Relaxed point defects in Al8Sb2Te9 (P21)

Each is one defect in a periodic cell, named by the atoms that it adds and removes. Nearby atoms may have rearranged, and its site needn't be the most stable one. Unless it was free, the lattice is the bulk crystal's, which may come from another functional.

Te in place of one Al atom (Al31Sb8Te37, charge +1), relaxed in r2SCAN+rVV10:
76
Lattice="0.6552 6.9749 -11.2077 0.6552 -6.9749 -11.2077 -15.1579 0 -0.0063" pbc="T T T"
Te -1.307 -0.765 -20.646
Al -10.081 0.031 -20.19
Te -12.536 -0.795 -19.659
Al -6.057 0.109 -19.228
Te -8.399 -0.825 -18.365
Al -1.956 0.01 -18.307
Te -4.301 -0.969 -17.497
Al -12.948 0.024 -17.16
Sb -12.891 2.741 -17.172
Sb -0.223 -0.854 -16.497
Al -0.208 3.416 -16.462
Al -0.336 -3.525 -16.435
Te -8.855 2.483 -16.135
Te -11.052 -0.843 -15.515
Al -11.193 -3.514 -15.28
Al -11.151 3.523 -15.272
Te -4.767 -4.29 -15.219
Te -4.759 2.67 -15.22
Al -4.873 -0.013 -15.074
Sb -7.338 -0.767 -14.601
Al -7.126 -3.378 -14.383
Al -7.122 3.551 -14.386
Al -0.664 0.013 -14.032
Te -0.669 -4.25 -13.91
Te -0.642 2.692 -13.939
Al -3.093 3.507 -13.364
Al -3.127 -3.447 -13.337
Te -3.094 -0.784 -13.256
Al -11.954 0.109 -13.182
Te -11.916 -4.281 -12.972
Te -11.918 2.667 -12.999
Te -14.144 -1.031 -12.412
Te -14.12 5.97 -12.336
Al -7.73 0 -12.125
Te -7.936 -4.307 -12.034
Te -7.935 2.664 -12.03
Te -10.127 -0.982 -11.492
Te -10.152 5.987 -11.328
Te -3.695 -4.449 -10.972
Te -3.677 2.527 -10.986
Te -5.923 -0.815 -10.37
Te -5.906 6.163 -10.376
Al -6.102 -3.486 -10.302
Al -6.09 3.49 -10.31
Te 0.275 -4.522 -10.093
Te 0.296 2.548 -10.122
Te -1.939 -0.788 -9.419
Al -1.865 -3.366 -9.26
Al -1.874 3.648 -9.279
Te -10.747 -4.295 -9.163
Te -10.774 2.672 -9.151
Al -10.79 -0.007 -9.146
Te -13.295 -0.809 -9.018
Al -13.2 -3.438 -8.507
Al -13.201 3.491 -8.447
Al -6.796 0.108 -8.043
Sb -6.501 -4.249 -7.821
Sb -6.51 2.714 -7.83
Al -8.972 -3.501 -7.356
Al -8.971 3.478 -7.365
Te -9.164 -0.827 -7.218
Al -2.71 0.031 -7.14
Te -2.824 2.684 -6.955
Te -2.776 -4.301 -6.919
Te -5.036 -0.979 -6.301
Te -13.602 -0.142 -5.978
Sb -13.672 2.746 -5.913
Sb -1.127 -0.866 -5.189
Te -9.52 2.506 -4.93
Te -11.327 -0.828 -3.991
Al -5.538 0.013 -3.875
Sb -7.986 -0.802 -3.319
Al -1.296 0.057 -2.704
Te -3.752 -0.8 -2.066
Al -12.569 0.119 -1.851
Al -8.435 -0.002 -0.848

Te in place of one Al atom (Al31Sb8Te37, charge +2, atomic moments summing to 0.5 μB), relaxed in r2SCAN+rVV10:
76
Lattice="0.6552 6.9749 -11.2077 0.6552 -6.9749 -11.2077 -15.1579 0 -0.0063" pbc="T T T"
Te -1.28 -0.752 -20.596
Al -10.104 0.036 -20.174
Te -12.559 -0.786 -19.659
Al -6.054 0.108 -19.219
Te -8.4 -0.833 -18.371
Al -1.959 0.013 -18.255
Te -2.118 2.678 -18.107
Te -4.304 -0.98 -17.485
Al -12.951 0.044 -17.158
Sb -12.873 2.77 -17.172
Al -0.195 3.412 -16.453
Al -0.337 -3.512 -16.429
Sb -0.211 -0.837 -16.428
Te -8.844 2.448 -16.171
Te -11.059 -0.849 -15.519
Al -11.18 -3.522 -15.295
Al -11.102 3.526 -15.282
Te -4.785 -4.279 -15.222
Te -4.763 2.669 -15.223
Al -4.874 -0.018 -15.067
Sb -7.343 -0.762 -14.599
Al -7.139 -3.371 -14.379
Al -7.147 3.464 -14.387
Te -0.673 -4.242 -13.907
Al -0.663 0.027 -13.949
Te -0.645 2.706 -13.92
Al -3.106 3.51 -13.36
Al -3.134 -3.456 -13.327
Te -3.103 -0.791 -13.237
Al -11.897 0.119 -13.18
Te -11.893 -4.287 -12.985
Te -11.93 2.675 -13.023
Te -14.08 5.963 -12.434
Te -14.076 -1.062 -12.347
Al -7.714 -0.01 -12.117
Te -7.945 -4.299 -12.025
Te -7.949 2.651 -12.014
Te -10.112 -0.993 -11.49
Te -10.177 5.974 -11.307
Te -3.692 -4.47 -10.969
Te -3.68 2.535 -10.982
Te -5.894 -0.826 -10.386
Te -5.889 6.164 -10.371
Al -6.092 -3.495 -10.302
Al -6.091 3.49 -10.309
Te 0.272 -4.523 -10.105
Te 0.29 2.578 -10.137
Te -1.968 -0.8 -9.43
Al -1.873 -3.38 -9.256
Al -1.884 3.655 -9.27
Te -10.763 -4.294 -9.175
Al -10.817 0.003 -9.168
Te -10.783 2.674 -9.153
Te -13.364 -0.767 -9.037
Al -13.214 -3.427 -8.517
Al -13.208 3.502 -8.453
Al -6.8 0.111 -8.085
Sb -6.491 -4.251 -7.821
Sb -6.504 2.71 -7.833
Al -8.965 -3.507 -7.389
Al -8.964 3.474 -7.38
Te -9.164 -0.836 -7.268
Al -2.721 0.039 -7.151
Te -2.827 2.69 -6.948
Te -5.059 -0.986 -6.325
Te -13.614 -0.118 -5.953
Sb -13.674 2.745 -5.92
Sb -1.127 -0.863 -5.211
Te -9.505 2.503 -4.94
Te -11.148 -0.823 -4.022
Al -5.595 0.039 -3.943
Sb -8.029 -0.868 -3.217
Al -1.324 0.07 -2.729
Te -3.812 -0.793 -2.108
Al -12.508 0.12 -1.901
Al -8.475 0.016 -0.759

Sb in place of one Al atom (Al31Sb9Te36, charge +2), relaxed in r2SCAN+rVV10:
76
Lattice="0.6552 6.9749 -11.2077 0.6552 -6.9749 -11.2077 -15.1579 0 -0.0063" pbc="T T T"
Te -1.289 -0.75 -20.597
Al -10.125 0.049 -20.168
Te -12.576 -0.771 -19.668
Al -6.051 0.112 -19.217
Te -8.402 -0.827 -18.382
Al -1.959 0.006 -18.25
Te -2.116 2.67 -18.117
Te -4.314 -0.978 -17.477
Al -12.961 0.013 -17.149
Sb -12.891 2.727 -17.12
Al -0.296 -3.521 -16.443
Sb -0.221 -0.845 -16.421
Al -0.214 3.402 -16.441
Te -8.826 2.435 -16.192
Te -11.063 -0.839 -15.508
Al -11.202 -3.505 -15.337
Al -11.078 3.498 -15.288
Te -4.807 -4.28 -15.223
Te -4.771 2.666 -15.223
Al -4.889 -0.021 -15.058
Sb -7.364 -0.755 -14.589
Al -7.156 -3.362 -14.377
Al -7.157 3.424 -14.379
Te -0.669 -4.255 -13.924
Al -0.655 0.011 -13.942
Te -0.661 2.699 -13.916
Al -3.115 3.521 -13.366
Al -3.126 -3.459 -13.343
Te -3.106 -0.796 -13.245
Al -11.943 0.117 -13.173
Te -11.89 -4.28 -13.018
Te -11.888 2.681 -13.016
Te -14.065 5.952 -12.526
Te -14.108 -1.009 -12.288
Al -7.753 -0.022 -12.101
Te -7.952 -4.288 -12.016
Te -7.96 2.644 -11.998
Te -10.163 -0.988 -11.454
Te -10.2 5.988 -11.309
Te -3.684 -4.474 -10.983
Te -3.675 2.545 -10.988
Te -5.889 -0.818 -10.411
Te -5.885 6.172 -10.373
Al -6.076 -3.489 -10.312
Al -6.083 3.493 -10.317
Te 0.298 -4.474 -10.114
Te 0.3 2.584 -10.149
Te -1.981 -0.798 -9.45
Al -1.873 -3.375 -9.262
Al -1.87 3.657 -9.269
Te -10.78 -4.278 -9.171
Te -10.781 2.694 -9.156
Al -10.811 0.036 -9.124
Te -13.355 -0.75 -8.725
Al -13.216 3.522 -8.454
Al -13.229 -3.47 -8.44
Al -6.769 0.123 -8.106
Sb -6.482 -4.248 -7.832
Sb -6.498 2.721 -7.841
Al -8.954 -3.506 -7.41
Al -8.958 3.478 -7.382
Te -9.121 -0.834 -7.288
Al -2.701 0.039 -7.161
Te -2.811 2.689 -6.947
Te -5.056 -0.987 -6.335
Sb -13.652 2.697 -5.955
Sb -13.528 -0.156 -5.902
Sb -1.074 -0.888 -5.279
Te -9.506 2.515 -4.944
Te -11.058 -0.83 -4.088
Al -5.64 0.045 -3.98
Sb -8.078 -0.9 -3.17
Al -1.342 0.057 -2.812
Te -3.848 -0.78 -2.141
Al -12.49 0.135 -1.946
Al -8.498 0.031 -0.718

Al in place of one Te atom (Al33Sb8Te35, charge +1), relaxed in r2SCAN+rVV10:
76
Lattice="0.6552 6.9749 -11.2077 0.6552 -6.9749 -11.2077 -15.1579 0 -0.0063" pbc="T T T"
Te -1.374 -0.736 -20.587
Al -9.995 0.02 -20.216
Te -12.432 -0.802 -19.572
Al -6.037 0.109 -19.221
Te -8.375 -0.842 -18.359
Al -1.959 0.015 -18.221
Te -4.303 -0.98 -17.468
Sb -12.92 2.622 -17.278
Al -12.945 -0.029 -17.086
Al -0.233 -3.553 -16.509
Sb -0.214 -0.892 -16.454
Al -0.193 3.412 -16.547
Te -8.871 2.521 -16.116
Te -11.058 -0.801 -15.429
Al -11.248 3.472 -15.379
Te -4.816 -4.295 -15.31
Al -11.25 -3.455 -15.348
Te -4.768 2.681 -15.25
Al -4.9 0.007 -15.06
Sb -7.359 -0.761 -14.581
Al -7.15 -3.379 -14.417
Al -7.12 3.604 -14.389
Te -0.766 -4.205 -13.967
Al -0.671 -0.019 -13.992
Te -0.661 2.683 -14.024
Al -3.232 -3.411 -13.422
Al -3.097 3.507 -13.397
Te -3.127 -0.764 -13.24
Al -12.011 0.141 -13.104
Te -11.927 -4.148 -12.971
Te -11.939 2.722 -13.046
Te -14.205 -0.91 -12.233
Te -7.998 -4.307 -12.085
Al -7.761 0.013 -12.104
Te -7.918 2.682 -12.036
Te -10.17 -0.937 -11.416
Te -10.204 5.995 -11.412
Te -3.866 -4.486 -11.118
Te -3.644 2.543 -10.998
Te -5.929 -0.814 -10.375
Te -5.955 6.154 -10.389
Al 0.355 -4.807 -10.339
Al -6.197 -3.474 -10.327
Al -6.073 3.48 -10.315
Te 0.36 2.624 -10.169
Al -1.866 -3.575 -9.573
Te -1.841 -0.955 -9.407
Al -1.82 3.65 -9.293
Te -10.543 -4.32 -9.153
Te -10.751 2.661 -9.149
Al -10.74 -0.002 -9.022
Al -13.076 -3.711 -8.652
Te -13.142 -0.941 -8.457
Al -13.185 3.469 -8.397
Al -6.711 0.109 -8.013
Sb -6.413 -4.251 -7.828
Sb -6.481 2.721 -7.832
Al -8.953 3.455 -7.355
Al -8.862 -3.49 -7.292
Te -9.063 -0.815 -7.159
Te -2.68 -4.316 -7.089
Al -2.561 -0.088 -7.092
Te -2.744 2.601 -6.987
Te -4.95 -0.985 -6.291
Al -13.603 -0.101 -5.962
Sb -13.616 2.573 -5.936
Sb -0.859 -0.891 -5.19
Te -9.568 2.507 -4.925
Te -11.844 -0.818 -4.125
Al -5.557 0.002 -3.885
Sb -8.019 -0.761 -3.395
Al -1.405 0.108 -2.775
Te -3.791 -0.802 -2.054
Al -12.634 0.272 -1.804
Al -8.441 0 -0.915
Te -14.999 -0.246 -0.65

Al in place of one Te atom (Al33Sb8Te35, charge +3), loosely relaxed in r2SCAN+rVV10:
76
Lattice="0.6552 6.9749 -11.2077 0.6552 -6.9749 -11.2077 -15.1579 0 -0.0063" pbc="T T T"
Al -13.916 0.802 -21.03
Te -1.198 -0.545 -20.651
Al -9.886 0.05 -20.322
Te -12.291 -0.878 -19.512
Al -6.055 0.139 -19.247
Te -8.38 -0.83 -18.384
Al -1.941 0.087 -18.222
Te -4.281 -0.944 -17.537
Sb -12.975 2.612 -17.226
Al -12.948 -0.021 -17.017
Sb -0.22 -0.864 -16.455
Al -0.2 3.501 -16.456
Al -0.2 -3.532 -16.449
Te -8.867 2.49 -16.16
Te -11.018 -0.838 -15.46
Al -11.214 -3.497 -15.353
Al -11.206 3.471 -15.407
Te -4.771 -4.258 -15.226
Te -4.779 2.718 -15.232
Al -4.871 0.036 -15.092
Sb -7.338 -0.737 -14.645
Al -7.145 -3.347 -14.43
Al -7.145 3.62 -14.409
Al -0.653 0.033 -13.992
Te -0.67 2.721 -13.97
Te -0.665 -4.194 -13.893
Al -3.125 -3.356 -13.397
Al -3.11 3.558 -13.383
Te -3.108 -0.711 -13.247
Al -11.983 0.138 -13.148
Te -11.915 2.713 -13.083
Te -11.897 -4.217 -12.991
Te -14.178 -0.922 -12.294
Al -7.777 0.034 -12.165
Te -7.973 -4.296 -12.091
Te -14.17 6.294 -12.105
Te -7.925 2.698 -12.046
Te -10.165 -0.984 -11.486
Te -10.122 5.956 -11.471
Te -3.738 -4.429 -11.022
Te -3.636 2.672 -10.947
Te -5.966 -0.788 -10.412
Te -5.921 6.197 -10.392
Al -6.21 -3.445 -10.332
Al -6.108 3.523 -10.299
Te 0.341 2.569 -10.196
Te -1.866 -0.677 -9.379
Al -1.754 3.707 -9.294
Te -10.718 -4.31 -9.229
Te -10.756 2.596 -9.184
Al -2.624 -3.037 -9.128
Al -10.799 -0.092 -9.095
Al -13.311 -3.948 -8.633
Te -13.217 -1.093 -8.522
Al -13.184 3.337 -8.42
Al -6.76 0.133 -8.048
Sb -6.523 -4.218 -7.848
Sb -6.49 2.739 -7.82
Al -8.991 -3.477 -7.352
Al -8.971 3.448 -7.375
Te -9.115 -0.812 -7.201
Al -2.603 0.117 -7.015
Te -2.753 2.792 -6.957
Te -2.82 -4.253 -6.854
Te -4.953 -0.907 -6.314
Al -13.602 -0.142 -6.031
Sb -13.608 2.548 -5.939
Sb -0.872 -0.811 -5.207
Te -9.534 2.501 -4.942
Te -11.763 -0.831 -4.255
Al -5.552 0.034 -3.884
Sb -8.015 -0.742 -3.441
Al -1.375 0.124 -2.77
Te -3.776 -0.746 -2.057
Al -12.516 0.216 -1.916
Al -8.383 0.019 -0.959

Al in place of one Te atom (Al33Sb8Te35, charge -3), loosely relaxed in r2SCAN+rVV10:
76
Lattice="0.6552 6.9749 -11.2077 0.6552 -6.9749 -11.2077 -15.1579 0 -0.0063" pbc="T T T"
Te -1.345 -0.762 -20.587
Al -10.112 0.796 -20.23
Te -12.409 -0.807 -19.62
Al -6.107 0.138 -19.219
Te -8.454 -0.795 -18.501
Al -1.957 0.013 -18.238
Te -2.158 2.672 -18.095
Te -4.322 -0.955 -17.471
Sb -12.878 2.609 -17.276
Al -12.925 -0.045 -17.186
Sb -0.195 -0.881 -16.465
Al -0.146 3.383 -16.515
Al -0.206 -3.55 -16.425
Te -8.879 2.54 -16.196
Te -11.072 -0.828 -15.438
Al -11.213 3.403 -15.367
Al -11.194 -3.486 -15.318
Te -4.734 -4.318 -15.203
Te -4.816 2.679 -15.173
Al -4.908 -0.002 -15.056
Sb -7.37 -0.765 -14.581
Al -7.109 -3.381 -14.406
Al -7.238 3.569 -14.414
Al -0.639 -0.004 -14.015
Te -0.661 2.681 -13.97
Te -0.667 -4.305 -13.917
Al -3.1 3.501 -13.358
Al -3.107 -3.468 -13.314
Te -3.093 -0.797 -13.271
Al -12.022 0.148 -13.137
Te -11.913 -4.303 -12.982
Te -11.909 2.708 -13.003
Te -14.195 -0.944 -12.275
Te -14.176 6.049 -12.265
Te -7.901 -4.32 -12.062
Al -7.771 -0.015 -12.087
Te -7.917 2.663 -11.994
Te -10.208 -0.912 -11.385
Te -10.212 6.018 -11.328
Te -3.652 2.549 -10.958
Te -3.691 -4.419 -10.937
Te -5.943 -0.837 -10.363
Te -5.948 6.17 -10.387
Al -6.077 3.503 -10.284
Al -10.613 -3.93 -10.231
Al -6.126 -3.526 -10.218
Te 0.335 -4.404 -10.012
Te 0.339 2.551 -10.036
Te -2.025 -0.777 -9.371
Al -1.812 -3.352 -9.211
Al -1.827 3.652 -9.229
Te -10.76 2.673 -9.106
Al -10.752 0.026 -8.918
Al -12.612 -3.753 -8.602
Te -13.138 -0.914 -8.421
Al -13.173 3.542 -8.334
Al -6.795 0.095 -8.006
Al -9.484 -3.847 -7.915
Sb -6.722 -4.231 -7.783
Sb -6.491 2.708 -7.818
Al -8.944 3.557 -7.374
Te -9.054 -0.957 -7.231
Al -2.615 -0.001 -7.026
Te -2.755 2.671 -6.902
Te -4.987 -0.957 -6.258
Al -13.573 -0.096 -5.976
Sb -13.596 2.578 -5.892
Sb -0.854 -0.907 -5.268
Te -9.505 2.515 -4.945
Te -11.74 -0.867 -4.241
Al -5.557 -0.028 -3.826
Sb -8.018 -0.775 -3.356
Al -1.272 -0.027 -2.809
Te -3.726 -0.809 -2.056
Al -12.583 0.047 -1.88
Al -8.52 -0.058 -0.879

Al in place of one Te atom (Al33Sb8Te35, charge +2, atomic moments summing to 0.4 μB), relaxed in r2SCAN+rVV10:
76
Lattice="0.6552 6.9749 -11.2077 0.6552 -6.9749 -11.2077 -15.1579 0 -0.0063" pbc="T T T"
Te -1.284 -0.611 -20.577
Al -9.989 0.062 -20.279
Te -12.461 -0.739 -19.598
Al -6.072 0.126 -19.244
Te -8.414 -0.824 -18.391
Al -1.99 0.045 -18.16
Te -4.329 -0.987 -17.501
Sb -12.978 2.617 -17.17
Al -12.97 -0.031 -17.057
Al -0.234 -3.569 -16.499
Al -0.241 3.448 -16.47
Sb -0.232 -0.903 -16.443
Te -8.879 2.533 -16.15
Te -11.044 -0.801 -15.464
Al -11.224 -3.465 -15.373
Al -11.221 3.509 -15.36
Te -4.781 -4.271 -15.281
Te -4.77 2.693 -15.25
Al -4.893 0.016 -15.072
Sb -7.359 -0.74 -14.609
Al -7.135 -3.354 -14.43
Al -7.127 3.625 -14.411
Al -0.661 0.006 -13.982
Te -0.665 2.709 -13.967
Te -0.698 -4.202 -13.948
Al -3.162 -3.393 -13.41
Al -3.109 3.529 -13.394
Te -3.118 -0.742 -13.243
Al -11.989 0.162 -13.137
Te -11.879 -4.143 -12.995
Te -11.924 2.746 -13.042
Te -14.17 -0.91 -12.268
Te -7.928 -4.276 -12.068
Al -7.74 0.026 -12.123
Te -7.914 2.695 -12.055
Te -10.153 -0.929 -11.451
Te -10.177 6.01 -11.447
Te -3.746 -4.486 -11.088
Te -3.635 2.619 -10.968
Te -5.897 -0.787 -10.387
Te -5.946 6.174 -10.393
Al -6.106 -3.452 -10.324
Al -6.094 3.505 -10.312
Te 0.371 2.614 -10.204
Al 0.199 -5.629 -9.86
Al -1.825 -3.642 -9.375
Te -1.801 -1.032 -9.419
Al -1.764 3.673 -9.308
Te -10.678 -4.281 -9.202
Te -10.769 2.667 -9.18
Al -10.772 -0.013 -9.065
Al -13.209 -3.787 -8.529
Te -13.182 -0.994 -8.488
Al -13.199 3.464 -8.424
Al -6.723 0.128 -8.039
Sb -6.488 -4.234 -7.842
Sb -6.491 2.739 -7.834
Al -8.968 3.464 -7.382
Al -8.942 -3.453 -7.339
Te -9.088 -0.788 -7.19
Al -2.548 -0.08 -7.122
Te -2.782 -4.298 -6.964
Te -2.73 2.626 -7.021
Te -4.948 -0.954 -6.321
Al -13.612 -0.101 -5.999
Sb -13.615 2.584 -5.958
Sb -0.868 -0.859 -5.2
Te -9.54 2.518 -4.947
Te -11.821 -0.796 -4.176
Al -5.553 0.025 -3.907
Sb -8.019 -0.739 -3.426
Al -1.415 0.121 -2.786
Te -3.799 -0.783 -2.067
Al -12.602 0.284 -1.85
Al -8.411 0.03 -0.944
Te -14.947 -0.451 -0.771

Al in place of one Te atom (Al33Sb8Te35, charge -2, atomic moments summing to 0.3 μB), relaxed in r2SCAN+rVV10:
76
Lattice="0.6552 6.9749 -11.2077 0.6552 -6.9749 -11.2077 -15.1579 0 -0.0063" pbc="T T T"
Te -1.368 -0.763 -20.596
Al -10.056 0.247 -20.398
Te -12.462 -0.847 -19.69
Al -6.086 0.142 -19.209
Te -8.443 -0.826 -18.487
Al -1.965 0.018 -18.245
Te -2.114 2.676 -18.081
Te -4.325 -0.957 -17.457
Sb -12.87 2.627 -17.348
Al -12.907 -0.034 -17.232
Al -0.215 -3.534 -16.457
Sb -0.18 -0.864 -16.496
Al -0.114 3.378 -16.495
Te -8.807 2.543 -16.206
Te -11.07 -0.839 -15.478
Al -11.189 3.423 -15.455
Al -11.239 -3.499 -15.307
Te -4.798 -4.305 -15.175
Te -4.794 2.67 -15.162
Al -4.906 -0.011 -15.033
Sb -7.371 -0.777 -14.556
Al -7.184 3.589 -14.381
Al -7.169 -3.396 -14.318
Te -0.672 -4.291 -13.955
Al -0.623 0.003 -14.037
Te -0.637 2.682 -13.957
Al -3.078 3.511 -13.356
Al -3.107 -3.457 -13.345
Te -3.069 -0.793 -13.273
Al -11.995 0.126 -13.163
Te -11.875 2.689 -13.098
Te -11.883 -4.318 -12.97
Te -14.174 -0.951 -12.311
Te -14.171 6.034 -12.303
Al -7.794 -0.01 -12.077
Te -8.036 -4.316 -11.96
Te -7.92 2.661 -11.996
Te -10.192 5.879 -11.488
Te -10.202 -0.96 -11.399
Te -3.732 -4.427 -10.984
Te -3.665 2.55 -10.968
Te -5.946 -0.834 -10.371
Te -5.954 6.181 -10.379
Al -6.141 -3.521 -10.261
Al -6.08 3.51 -10.291
Te 0.191 -4.421 -10.134
Te 0.312 2.563 -10.091
Te -2.018 -0.767 -9.388
Al -10.701 -4.202 -9.33
Al -1.916 -3.34 -9.238
Al -1.851 3.65 -9.241
Te -10.756 2.662 -9.115
Al -10.75 0.004 -8.982
Al -13.032 -3.484 -8.692
Te -13.219 -0.757 -8.48
Al -13.193 3.492 -8.371
Al -6.726 0.135 -8.017
Sb -6.434 -4.228 -7.763
Sb -6.477 2.741 -7.815
Al -9.014 -3.523 -7.584
Al -8.946 3.507 -7.347
Te -9.031 -0.802 -7.169
Al -2.607 0 -7.038
Te -2.771 2.67 -6.91
Te -4.976 -0.949 -6.256
Al -13.609 -0.079 -5.971
Sb -13.611 2.586 -5.912
Sb -0.867 -0.915 -5.266
Te -9.532 2.524 -4.909
Te -11.727 -0.858 -4.302
Al -5.547 -0.012 -3.825
Sb -8.002 -0.761 -3.351
Al -1.281 -0.009 -2.82
Te -3.725 -0.798 -2.053
Al -12.614 0.074 -1.952
Al -8.496 -0.025 -0.879

Te in place of one Sb atom (Al64Sb15Te73, charge +1), relaxed in r2SCAN+rVV10:
152
Lattice="0.6552 13.9498 -11.2077 -0.6552 13.9498 11.2077 14.5027 0 11.214" pbc="T T T"
Te 1.962 13.152 -8.469
Sb 1.539 9.573 -5.939
Al 1.538 13.875 -5.947
Sb 1.541 16.543 -5.942
Te 5.651 16.459 -4.922
Te 3.43 13.122 -4.27
Al 3.259 10.458 -4.132
Al 3.261 17.443 -4.145
Al 9.604 13.945 -3.814
Sb 7.143 13.184 -3.365
Al 7.367 10.568 -3.172
Te 11.418 13.148 -2.054
Al 2.503 7.127 -1.949
Al 2.509 14.095 -1.941
Al 2.51 21.069 -1.944
Te 2.618 9.693 -1.791
Te 2.636 16.665 -1.808
Te 0.346 6.023 -1.09
Te 0.345 12.999 -1.092
Te 0.346 19.974 -1.091
Al 6.732 13.957 -0.882
Te 6.573 9.659 -0.804
Te 6.575 16.635 -0.807
Te 4.327 6.021 -0.223
Te 4.327 12.99 -0.221
Te 4.331 19.975 -0.22
Te 10.84 16.484 0.228
Te 8.591 13.151 0.825
Te 8.594 20.128 0.825
Al 8.435 10.477 0.898
Al 8.434 17.45 0.909
Te 12.547 13.175 1.808
Te 3.741 2.689 2.042
Al 12.658 10.607 1.956
Al 12.661 17.587 1.953
Te 3.753 9.665 2.061
Te 3.752 16.643 2.069
Te 3.741 23.626 2.06
Al 3.759 7.01 2.151
Al 3.764 13.981 2.158
Al 3.767 20.96 2.161
Te 1.324 6.185 2.739
Te 1.327 13.148 2.74
Te 1.328 20.13 2.739
Al 1.285 3.499 2.811
Al 1.303 10.458 2.809
Al 1.307 17.442 2.81
Al 1.291 24.406 2.807
Al 7.824 7.101 3.21
Al 7.795 14.068 3.187
Al 7.794 21.049 3.184
Sb 8.014 9.711 3.382
Sb 8.021 16.68 3.39
Sb 8.022 23.669 3.395
Al 5.434 3.512 3.884
Al 5.544 10.46 3.855
Al 5.555 17.436 3.855
Al 5.546 24.39 3.852
Te 5.452 6.164 4.009
Te 5.437 13.138 4.009
Te 5.439 20.118 4.013
Te 5.42 27.094 4.01
Al 11.909 6.975 4.14
Al 11.898 13.954 4.143
Al 11.901 20.931 4.14
Te 11.725 9.636 4.281
Te 11.731 16.618 4.279
Te 9.544 5.99 4.942
Te 9.535 12.983 4.933
Te 9.534 19.97 4.932
Al 0.893 6.904 5.261
Sb 0.889 9.571 5.268
Al 0.894 13.879 5.254
Sb 0.877 16.549 5.267
Al 0.896 20.856 5.256
Sb 13.615 13.059 5.948
Sb 13.62 20.04 5.947
Sb 13.624 6.091 5.951
Al 13.615 10.391 5.963
Al 13.615 17.373 5.964
Te 4.97 9.491 6.277
Te 4.961 16.466 6.279
Te 4.97 23.448 6.281
Te 2.793 6.153 6.935
Te 2.783 13.124 6.935
Te 2.786 20.105 6.939
Al 2.608 10.461 7.072
Al 2.602 17.443 7.073
Te 9.071 2.671 7.214
Te 9.073 9.644 7.207
Te 9.063 16.62 7.22
Te 9.071 23.599 7.209
Al 8.961 6.963 7.373
Al 8.964 13.937 7.36
Al 8.967 20.916 7.365
Sb 6.49 6.223 7.833
Sb 6.496 13.186 7.822
Sb 6.495 20.175 7.835
Al 6.711 10.568 8.025
Al 6.702 17.561 8.012
Al 6.731 3.618 8.056
Al 13.212 6.973 8.414
Al 13.211 13.943 8.409
Al 13.213 20.92 8.41
Te 13.189 2.686 8.478
Te 13.193 9.662 8.48
Te 13.192 16.633 8.485
Te 13.186 23.608 8.479
Al 10.752 17.472 9.049
Al 10.756 3.526 9.06
Al 10.752 10.486 9.054
Al 10.747 24.435 9.06
Te 10.762 6.185 9.161
Te 10.761 13.148 9.15
Te 10.763 20.131 9.163
Al 1.841 14.094 9.253
Te 1.962 9.687 9.409
Te 1.969 16.661 9.416
Te -0.317 12.996 10.113
Al 6.082 6.988 10.322
Al 6.061 13.945 10.296
Al 6.074 20.937 10.313
Te 5.916 9.668 10.392
Te 5.894 16.634 10.386
Te 3.664 12.988 10.98
Te 10.185 9.516 11.44
Te 10.184 23.456 11.442
Te 10.199 16.478 11.454
Te 7.932 13.154 12.017
Al 7.804 17.472 11.988
Te 7.937 20.12 12.043
Al 7.775 10.455 12.111
Te 14.171 2.533 12.309
Te 14.175 9.508 12.307
Te 14.176 16.489 12.305
Te 14.164 23.461 12.304
Te 11.902 6.205 13.012
Te 11.89 13.172 13.001
Te 11.89 20.156 13.002
Al 12.012 10.603 13.161
Al 12.035 17.599 13.179
Al 3.082 13.966 13.351
Al 7.138 13.94 14.394
Te 7.235 16.621 14.469
Al 11.279 13.959 15.337
Te 11.069 9.648 15.485
Te 11.066 16.617 15.479
Te 8.896 13.022 16.151
Al 12.962 10.383 17.168
Sb 12.97 13.052 17.159
Al 12.955 17.376 17.173
Al 12.552 13.948 19.615
